Relaxed surfaces of CsRbBa3PtHfTa2O13 (Cmcm)

Miller indices refer to the conventional cell with roughly a = 5.7 Å, b = 39.6 Å, c = 5.7 Å. A slab's termination, or an adsorbate's site, needn't be the most stable one. Unless it was free, the lattice is the bulk crystal's, which may come from another functional.

A (221) slab (30 Ba, 10 Cs, 10 Hf, 130 O, 10 Pt, 10 Rb and 20 Ta atoms), relaxed in r2SCAN+rVV10 with the first 81 atoms held:
220
Lattice="12.824 0 0 1.2819 19.9235 0 0 0 29.1031" pbc="T T F"
O 3.205 3.763 12.299
O 9.621 3.764 12.306
Rb 2.564 18.431 12.339
Pt 5.129 7.832 12.421
O 8.976 18.029 12.391
O 7.072 11.998 12.534
O 13.471 11.994 12.508
Ta 8.976 16.214 12.626
O 5.129 5.807 12.684
Ba 11.541 5.845 12.679
Ba 2.564 14.078 12.904
O 8.976 14.116 12.899
Ta 5.129 3.71 12.956
O 7.034 7.926 13.049
O 0.635 7.929 13.074
Rb 11.541 1.492 13.244
O 5.129 1.895 13.192
Pt 8.976 12.092 13.161
O 4.485 16.16 13.276
O 10.901 16.161 13.284
Ba 2.564 10.044 13.427
O 8.976 10.084 13.422
O 0.638 3.928 13.571
O 7.054 3.929 13.579
Cs 6.411 18.772 13.587
Hf 8.976 8.012 13.691
O 12.823 18.239 13.656
O 4.482 12.164 13.818
O 10.881 12.161 13.792
Ta 12.823 16.41 13.894
Ba 2.564 6.007 13.951
O 8.976 5.952 13.958
Ta 8.976 3.844 14.232
Ba 6.411 14.247 14.175
O 12.823 14.302 14.167
O 4.494 8.089 14.308
O 10.919 8.093 14.334
Hf 12.823 12.242 14.435
Cs 2.564 1.482 14.538
O 8.976 2.014 14.469
O 1.921 16.325 14.547
O 8.337 16.326 14.555
Ba 6.411 10.209 14.699
O 12.823 10.17 14.704
O 4.49 4.094 14.85
O 10.899 4.093 14.842
O 3.846 18.359 14.934
Rb 10.258 18.761 14.882
Pt 12.823 8.162 14.964
O 1.942 12.328 15.077
O 8.341 12.324 15.051
O 12.823 6.137 15.227
Ba 6.411 6.175 15.222
Ta 3.846 16.544 15.169
O 3.846 14.446 15.442
Ba 10.258 14.408 15.447
Ta 12.823 4.04 15.499
O 1.904 8.256 15.592
O 8.329 8.259 15.618
O 12.823 2.225 15.735
Pt 3.846 12.422 15.704
Rb 6.411 1.822 15.787
O 5.771 16.491 15.827
O 12.179 16.49 15.819
O 3.846 10.414 15.965
Ba 10.258 10.374 15.97
O 1.924 4.259 16.122
O 8.332 4.258 16.114
Cs 1.281 19.102 16.13
Hf 3.846 8.342 16.234
O 7.693 18.569 16.199
O 5.751 12.491 16.335
O 12.176 12.494 16.361
Ta 7.693 16.74 16.437
O 3.846 6.282 16.501
Ba 10.258 6.337 16.494
Ba 1.281 14.577 16.718
O 7.693 14.632 16.71
Ta 3.846 4.174 16.775
O 5.789 8.423 16.877
O 12.188 8.419 16.851
O 5.388 8.161 7.772
O 9.709 16.596 7.895
Cs 4.003 17.651 8.134
O 2.182 15.511 8.367
Ba 13.092 9.519 8.466
O 4.676 3.206 8.595
O 11.109 3.354 8.667
O 6.462 5.165 8.802
Hf 6.583 7.107 8.762
O 2.042 11.376 8.804
O 10.231 13.65 8.841
O 8.384 11.504 8.886
Cs 12.805 1.009 9.022
Ba 12.775 5.208 8.977
Ba 3.691 13.519 9.076
Ta 10.492 15.495 9.052
O 1.878 7.498 9.167
O 8.419 7.657 9.213
Ta 6.353 3.102 9.312
O 6.49 1.274 9.376
Hf 10.181 11.603 9.42
O 12.282 15.828 9.45
Ba 3.968 9.482 9.453
O 10.511 9.583 9.464
O 5.695 15.544 9.524
Rb 7.789 18.114 9.554
O 8.367 3.407 9.805
O 1.759 3.5 9.816
O 1.505 17.789 9.846
Ba 3.742 5.284 9.945
Pt 10.274 7.603 9.893
O 12.266 11.674 9.885
O 5.614 11.672 9.953
Ta 1.447 15.962 9.982
O 10.294 5.647 10.158
Ba 7.498 13.659 10.188
Ta 10.244 3.267 10.296
O 12.196 7.596 10.366
O 1.353 13.757 10.437
Rb 3.754 1.195 10.478
O 5.773 7.565 10.522
O 10.402 1.481 10.642
Pt 1.306 11.761 10.586
O 9.621 15.821 10.695
Ba 7.633 9.825 10.768
O 1.254 9.761 10.875
O 3.223 15.811 10.872
Cs 11.651 18.473 10.914
O 5.167 17.915 10.969
O 5.804 3.577 11.086
Hf 1.36 7.636 11.089
O 12.154 3.682 11.158
O 3.142 11.825 11.328
O 9.72 11.872 11.305
Ta 5.164 16.078 11.255
O 1.285 5.649 11.418
Ba 7.799 5.569 11.406
Ta 1.23 3.447 11.626
O 9.645 7.91 11.703
O 5.139 13.947 11.669
Ba 11.704 13.904 11.684
O 3.255 7.776 11.769
Hf 5.109 11.911 11.833
O 1.242 1.611 11.875
Cs 7.769 1.106 11.953
O 7.101 15.984 12.003
O 13.442 15.994 12.062
O 5.138 9.821 12.152
Ba 11.604 9.887 12.151
Hf 7.697 12.57 17.015
Cs 10.156 1.83 17.098
O 3.194 16.65 17.126
O 9.593 16.672 17.138
O 3.795 2.371 17.173
Ba 1.176 10.544 17.274
O 7.727 10.539 17.339
O 12.179 4.334 17.444
O 5.722 4.441 17.394
Pt 7.722 8.519 17.527
Rb 5.121 19.101 17.519
O 9.628 12.674 17.643
O 3.149 12.758 17.601
O 11.59 18.735 17.558
O 7.697 6.503 17.735
Ba 1.184 6.661 17.665
Ta 11.562 16.892 17.746
Ba 5.151 14.7 17.781
O 11.549 14.746 17.96
Ta 7.595 4.402 18.098
O 9.638 8.518 18.084
O 3.083 8.551 18.158
Pt 11.521 12.756 18.287
O 6.946 16.797 18.32
Rb 1.217 2.138 18.408
O 7.637 2.577 18.425
O 13.511 16.704 18.38
O 11.458 10.745 18.515
O 3.206 4.612 18.719
O 9.602 4.648 18.688
Ba 5.292 10.642 18.782
Ta 2.666 16.827 18.947
Hf 11.559 8.777 19.042
O 13.442 12.881 18.972
Cs 9.014 19.254 18.996
O 7.018 12.865 19.051
Ta 11.485 4.595 19.174
Ba 5.287 6.86 19.164
O 11.444 6.535 19.298
Ba 9.061 15.003 19.3
O 0.699 8.738 19.372
O 7.155 8.762 19.425
Hf 2.603 12.829 19.447
O 2.406 18.582 19.386
O 4.477 16.709 19.547
O 11.088 16.88 19.586
O 2.619 10.859 19.727
O 2.349 14.958 19.661
O 0.575 4.696 19.949
O 7.085 4.908 19.855
Ba 9.159 11.019 19.907
Cs 4.973 2.253 20.034
Pt 2.652 8.91 20.018
O 11.259 3.023 20.111
O 4.54 12.929 20.064
O 10.792 13.136 20.117
Rb 12.74 19.186 20.09
Ba 8.897 7.056 20.236
Ta 6.428 17.167 20.173
O 6.175 18.966 20.209
Ta 2.364 5.082 20.335
O 2.705 6.914 20.417
Ba 12.574 14.933 20.421
Pt 6.072 14.022 20.557
O 4.383 9.018 20.745
O 10.525 8.979 20.656
O 8.167 17.051 20.711
Rb 8.72 2.94 20.979
O 6.159 15.586 21.538
O 3.127 4.055 21.571

A (221) slab (30 Ba, 10 Cs, 10 Hf, 130 O, 10 Pt, 10 Rb and 20 Ta atoms), relaxed in r2SCAN+rVV10 with the first 79 atoms held:
220
Lattice="12.824 0 0 1.2819 19.9235 0 0 0 28.9573" pbc="T T F"
O 3.846 18.359 12.245
Rb 10.258 18.761 12.193
Pt 12.823 8.162 12.275
O 1.942 12.328 12.388
O 8.341 12.324 12.362
O 12.823 6.137 12.538
Ba 6.411 6.175 12.533
Ta 3.846 16.544 12.481
Ta 12.823 4.04 12.81
O 3.846 14.446 12.753
Ba 10.258 14.408 12.758
O 1.904 8.256 12.903
O 8.329 8.259 12.929
O 12.823 2.225 13.046
Pt 3.846 12.422 13.016
Rb 6.411 1.822 13.098
O 5.771 16.491 13.138
O 12.179 16.49 13.13
O 3.846 10.414 13.276
Ba 10.258 10.374 13.281
O 1.924 4.259 13.433
O 8.332 4.258 13.425
Cs 1.281 19.102 13.442
Hf 3.846 8.342 13.545
O 7.693 18.569 13.511
O 5.751 12.491 13.646
O 12.176 12.494 13.672
Ta 7.693 16.74 13.748
O 3.846 6.282 13.812
Ba 10.258 6.337 13.805
Ba 1.281 14.577 14.029
O 7.693 14.632 14.022
Ta 3.846 4.174 14.086
O 5.789 8.423 14.188
O 12.188 8.419 14.162
O 3.846 2.344 14.324
Hf 7.693 12.572 14.289
Cs 10.258 1.812 14.393
O 3.207 16.656 14.409
O 9.615 16.655 14.401
Ba 1.281 10.54 14.553
O 7.693 10.5 14.558
O 5.768 4.423 14.696
O 12.184 4.424 14.704
Rb 5.128 19.091 14.736
Pt 7.693 8.492 14.819
O 11.54 18.689 14.788
O 3.211 12.654 14.905
O 9.636 12.658 14.931
Ta 11.54 16.874 15.024
Ba 1.281 6.506 15.076
O 7.693 6.467 15.081
Ba 5.128 14.738 15.301
O 11.54 14.776 15.296
Ta 7.693 4.37 15.354
O 9.598 8.586 15.446
O 3.199 8.589 15.472
Rb 1.281 2.152 15.641
O 7.693 2.555 15.589
Pt 11.54 12.752 15.559
O 7.049 16.82 15.673
O 13.465 16.821 15.681
Ba 5.128 10.704 15.824
O 11.54 10.744 15.819
O 3.202 4.588 15.968
O 9.618 4.589 15.976
Cs 8.975 19.432 15.985
Hf 11.54 8.672 16.088
O 2.563 18.899 16.054
O 7.046 12.824 16.215
O 13.445 12.821 16.189
Ba 5.128 6.667 16.348
Ta 2.563 17.07 16.291
O 11.54 6.612 16.356
Ta 11.54 4.504 16.629
Ba 8.975 14.907 16.572
O 2.563 14.962 16.565
O 7.058 8.75 16.705
O 0.659 8.753 16.731
O 13.096 8.485 7.616
O 4.567 16.896 7.738
Cs 11.827 18.019 8.137
Ba 7.977 9.857 8.321
O 12.35 3.509 8.473
O 5.975 3.679 8.527
O 1.332 5.46 8.613
Hf 1.449 7.408 8.607
O 9.78 11.705 8.592
O 3.236 11.816 8.738
O 5.042 13.967 8.691
Ba 7.647 5.558 8.848
Cs 7.686 1.431 8.871
Ta 5.349 15.793 8.893
O 9.576 7.835 9.027
Ba 11.514 13.678 8.986
O 3.279 7.947 9.069
O 1.378 1.593 9.209
Ta 1.217 3.427 9.161
O 7.186 16.045 9.19
Ba 11.641 9.758 9.3
O 5.36 9.888 9.331
Hf 5.044 11.875 9.261
O 9.22 17.833 9.342
O 13.397 15.855 9.376
Rb 2.703 18.502 9.435
O 3.235 3.731 9.682
O 9.439 3.832 9.673
O 7.108 12.02 9.699
Ba 11.431 5.612 9.816
Pt 5.142 7.901 9.751
O 13.296 12.051 9.801
O 5.176 5.933 10.022
Ba 2.398 13.93 10.049
O 9.03 14.174 10.081
Ta 9.015 16.168 10.091
Ta 5.109 3.629 10.156
O 7.07 7.916 10.231
Rb 11.464 1.577 10.386
O 0.638 7.871 10.367
Pt 8.996 12.104 10.394
O 5.272 1.832 10.516
O 10.896 16.061 10.521
Ba 2.506 10.103 10.625
O 4.537 16.158 10.555
O 8.958 10.126 10.724
Cs 6.49 18.867 10.706
O 12.799 18.2 10.817
O 0.684 3.9 10.935
O 7.027 4.003 11.023
Hf 9.048 7.969 10.957
Ta 12.908 16.362 11.132
O 4.58 12.202 11.151
O 10.847 12.211 11.152
Ba 2.663 5.904 11.278
O 8.991 5.98 11.268
Ta 8.92 3.777 11.493
O 12.812 14.288 11.526
O 10.947 8.112 11.617
O 4.509 8.248 11.551
Ba 6.478 14.107 11.556
O 8.934 1.93 11.712
Hf 12.8 12.209 11.719
Cs 2.631 1.477 11.832
O 1.973 16.32 11.818
O 8.334 16.402 11.818
Ba 6.488 10.189 12.017
O 12.833 10.156 11.985
O 10.924 4.079 12.127
O 4.477 4.128 12.211
Hf 2.571 12.907 16.813
O 10.928 16.936 16.909
Cs 5.05 2.152 16.968
O 11.492 2.697 16.987
O 4.434 16.99 16.98
Ba 8.836 10.837 17.135
O 0.596 4.765 17.238
O 2.59 10.885 17.181
Rb 12.672 19.519 17.218
O 7.043 4.662 17.285
Pt 2.594 8.852 17.384
O 6.417 19.072 17.386
Ba 8.875 6.984 17.531
O 10.977 12.978 17.493
O 4.457 13.051 17.518
O 2.567 6.839 17.587
Ta 6.456 17.239 17.627
Ba 12.679 15.19 17.664
O 6.407 15.102 17.815
Ta 2.475 4.729 17.949
O 4.51 8.85 17.94
O 10.795 8.862 18.012
O 8.36 17.072 18.118
Pt 6.356 13.112 18.156
O 1.833 17.121 18.192
Rb 8.92 2.347 18.278
O 2.519 2.904 18.269
O 6.298 11.08 18.374
O 4.47 4.976 18.524
O 10.91 4.924 18.567
Ba 12.923 10.846 18.575
O 10.196 19.206 18.668
O 8.274 13.173 18.812
Hf 6.42 9.094 18.899
Cs 3.967 19.635 18.89
Ta 6.355 4.918 19.023
Ba 12.98 7.165 19.04
O 1.945 13.071 19.013
Ta 10.204 17.392 19.045
O 6.304 6.855 19.147
O 8.373 9.038 19.213
O 10.217 15.141 19.178
O 2.024 9.093 19.283
Hf 10.211 13.13 19.254
Ba 3.946 15.441 19.273
O 5.9 17.238 19.445
O 10.274 11.124 19.547
O 12.115 17.199 19.6
O 1.96 5.23 19.705
O 13.935 19.509 19.687
Cs 12.687 2.611 19.847
O 8.262 5.007 19.785
Ba 4.084 11.332 19.801
Pt 10.332 9.197 19.867
Ta 1.175 17.71 19.876
O 6.106 3.363 19.976
O 5.617 13.529 19.974
Ba 3.76 7.385 20.092
Rb 7.77 19.542 20.08
Ta 10.053 5.372 20.184
O 10.395 7.198 20.287
Pt 13.594 13.851 20.253
Ba 7.61 15.394 20.287
O 5.41 9.291 20.528
O 12.108 9.3 20.528
O 11.988 12.99 20.502
O 9.31 17.405 20.632
Rb 3.582 3.271 20.849
O 1.288 15.497 20.791
O 2.706 17.481 20.855
O 10.803 4.338 21.422

A (112) slab (30 Ba, 10 Cs, 10 Hf, 130 O, 10 Pt, 10 Rb and 20 Ta atoms), relaxed in r2SCAN+rVV10:
220
Lattice="12.8221 0 0 2.5642 19.7993 0 0 0 29.9702" pbc="T T F"
O 4.135 4.024 8.164
O 4.018 8.165 8.518
Rb 12.255 1.923 8.596
O 6.031 2.067 8.68
O 10.773 12.09 8.779
O 5.159 17.009 8.88
Ta 5.773 3.846 8.954
O 5.905 5.936 8.95
Cs 3.225 1.484 9.221
Ba 12.236 5.973 9.157
Hf 5.788 7.898 9.163
O 10.6 16.162 9.162
Ba 12.315 10.129 9.317
O 7.89 12.408 9.293
O 7.825 4.07 9.437
O 5.959 10.073 9.409
Cs 12.082 18.556 9.374
O 1.112 4.02 9.499
Ba 12.224 14.109 9.478
O 9.782 2.079 9.614
Pt 6.146 11.923 9.641
O 5.737 13.979 9.557
O 1.122 7.833 9.688
Ba 3.14 5.875 9.821
O 7.775 7.951 9.757
Ta 6.027 15.802 9.88
O 14.103 11.99 9.999
O 9.787 5.834 10.236
Ta 9.504 3.782 10.263
Ba 3.159 9.797 10.335
O 9.653 9.875 10.35
O 14.142 15.939 10.33
O 7.818 16.157 10.262
Pt 9.594 7.908 10.397
Hf 9.698 12.038 10.372
O 11.522 3.859 10.678
O 5.172 3.848 10.774
Ba 3.074 13.903 10.771
O 9.727 14.035 10.839
Ta 9.807 16.183 10.797
Rb 3.285 18.099 10.875
O 11.53 7.887 10.976
Rb 7.08 1.246 11.058
O 0.665 1.724 11.08
O 5.188 7.77 11.052
O 4.807 11.873 11.058
O 9.814 18.011 11.122
Ta 0.673 3.575 11.293
O 11.561 11.862 11.361
Ba 7.051 5.771 11.529
O 5.182 15.955 11.549
O 13.402 5.72 11.565
Hf 13.491 7.772 11.64
O 11.601 15.9 11.691
Ba 7.126 9.709 11.849
O 13.5 9.854 11.764
Pt 13.485 11.869 11.908
O 8.927 3.604 12.022
O 2.558 3.725 11.995
O 13.481 13.892 12.076
Ta 13.525 16.068 12.095
Ba 7.247 13.872 12.228
O 13.543 17.904 12.226
Cs 7.149 18.428 12.25
O 9.08 7.638 12.254
O 2.613 7.716 12.255
Cs 10.887 1.102 12.384
O 4.445 1.689 12.395
O 8.903 11.766 12.437
Ta 4.461 3.505 12.609
O 2.555 11.832 12.556
O 4.491 5.609 12.823
O 2.635 15.812 12.847
Ba 10.96 5.628 12.872
Pt 4.494 7.638 12.927
O 8.966 15.829 12.919
O 4.491 9.67 13.025
Ba 10.898 9.752 13.029
Hf 4.473 11.74 13.191
O 6.382 3.577 13.294
O 12.795 3.569 13.281
O 4.538 13.82 13.272
Ba 10.907 13.793 13.283
O 6.414 7.609 13.561
O 12.809 7.664 13.641
Ta 4.506 15.943 13.572
O 4.545 17.784 13.559
Rb 10.961 18.172 13.614
Rb 1.897 1.161 13.67
O 6.436 11.683 13.745
O 8.303 1.498 13.776
O 12.853 11.71 13.848
Ta 8.263 3.32 14.019
O 8.34 5.475 14.043
Ba 1.883 5.554 14.031
O 6.416 15.722 14.144
O 12.894 15.771 14.153
Hf 8.346 7.525 14.274
Ba 1.919 9.614 14.337
O 8.361 9.611 14.301
Pt 8.34 11.64 14.416
O 3.813 3.467 14.559
O 10.223 3.456 14.553
Ba 1.928 13.706 14.611
O 8.34 13.677 14.618
O 3.83 7.524 14.831
Ta 8.384 15.901 14.776
O 10.283 7.526 14.895
O 8.327 17.722 14.908
Cs 14.787 18.233 14.917
Cs 5.73 0.902 15.053
O 12.19 1.413 15.062
O 3.865 11.61 15.139
O 10.234 11.609 15.075
Ta 12.133 3.233 15.194
Ba 5.767 5.429 15.359
O 12.177 5.458 15.352
O 3.882 15.668 15.412
O 10.294 15.679 15.417
Pt 12.177 7.495 15.554
Ba 5.776 9.521 15.633
O 12.157 9.524 15.669
Hf 12.171 11.61 15.697
O 1.279 3.413 15.826
O 7.623 3.364 15.817
Ba 5.812 13.581 15.94
O 12.177 13.659 15.927
Ta 12.254 15.815 15.951
O 7.664 7.425 16.122
O 1.259 7.452 16.225
O 12.214 17.637 16.195
O 7.708 11.47 16.329
Rb 5.798 17.974 16.3
Rb 9.556 0.962 16.356
O 3.15 1.351 16.411
Ta 3.189 3.192 16.398
O 14.103 11.526 16.41
O 3.157 5.314 16.698
Ba 9.61 5.342 16.688
O 7.722 15.566 16.69
O 14.135 15.558 16.676
Hf 3.222 7.394 16.779
Ba 9.619 9.383 16.941
O 3.204 9.465 16.946
Pt 3.201 11.497 17.043
O 5.06 3.323 17.124
O 11.551 3.306 17.051
O 3.204 13.525 17.147
Ba 9.557 13.506 17.098
O 5.14 7.302 17.415
Ta 3.234 15.63 17.361
O 11.614 7.369 17.533
O 3.25 17.446 17.575
Cs 9.63 18.033 17.586
Cs 0.546 0.707 17.721
O 6.974 1.231 17.744
Ba 13.27 5.263 17.742
O 5.082 11.419 17.715
O 11.437 11.497 17.716
Ta 6.992 3.067 17.875
O 7.036 5.243 17.894
O 11.591 15.531 17.948
O 5.137 15.41 17.976
Pt 7.033 7.266 18.063
Ba 13.391 9.425 18.121
O 7.017 9.281 18.206
O 8.916 3.234 18.28
Hf 7.026 11.362 18.331
O 2.513 3.18 18.421
O 7.115 13.415 18.406
Ba 13.466 13.364 18.441
O 8.956 7.273 18.609
Ta 7.022 15.56 18.677
O 10.703 1.124 18.848
O 2.888 7.262 18.912
O 2.507 11.365 18.919
O 7.03 17.411 18.89
Rb 13.437 17.889 18.913
O 8.988 11.248 18.994
Rb 4.41 1.036 19.095
O 10.79 5.1 19.131
Ta 10.71 2.952 19.173
Ba 4.621 5.232 19.199
O 2.523 15.286 19.196
O 8.995 15.276 19.292
O 6.375 3.196 19.641
Hf 10.819 7.096 19.598
Ba 4.536 9.338 19.635
O 10.864 9.26 19.62
Pt 10.923 11.227 19.573
O 12.699 2.978 19.708
O 10.731 13.301 19.734
Ta 11.013 15.353 19.708
O 6.414 7.145 19.971
Ta 1.668 3.332 20.091
Ba 4.555 13.26 20.15
O 12.742 11.184 20.213
Pt 1.549 7.212 20.33
O 6.573 11.302 20.282
O 1.958 5.156 20.413
O 10.736 17.056 20.356
Ba 8.294 5.026 20.492
O 6.583 15.115 20.471
O 12.692 15.065 20.533
Cs 8.435 0.579 20.596
O 1.736 9.061 20.561
O 12.627 6.727 20.677
Ba 8.203 9.006 20.653
Cs 4.47 17.651 20.749
O 9.918 2.973 20.808
Hf 1.907 11.237 20.807
Ba 8.281 13.162 20.813
O 1.79 13.199 21.02
Ta 14.744 15.289 21.016
O 2.536 2.125 21.09
O 9.745 7.045 21.191
O 14.486 17.068 21.291
Rb 8.262 17.212 21.374
O 3.677 10.97 21.453
O 3.56 15.111 21.806
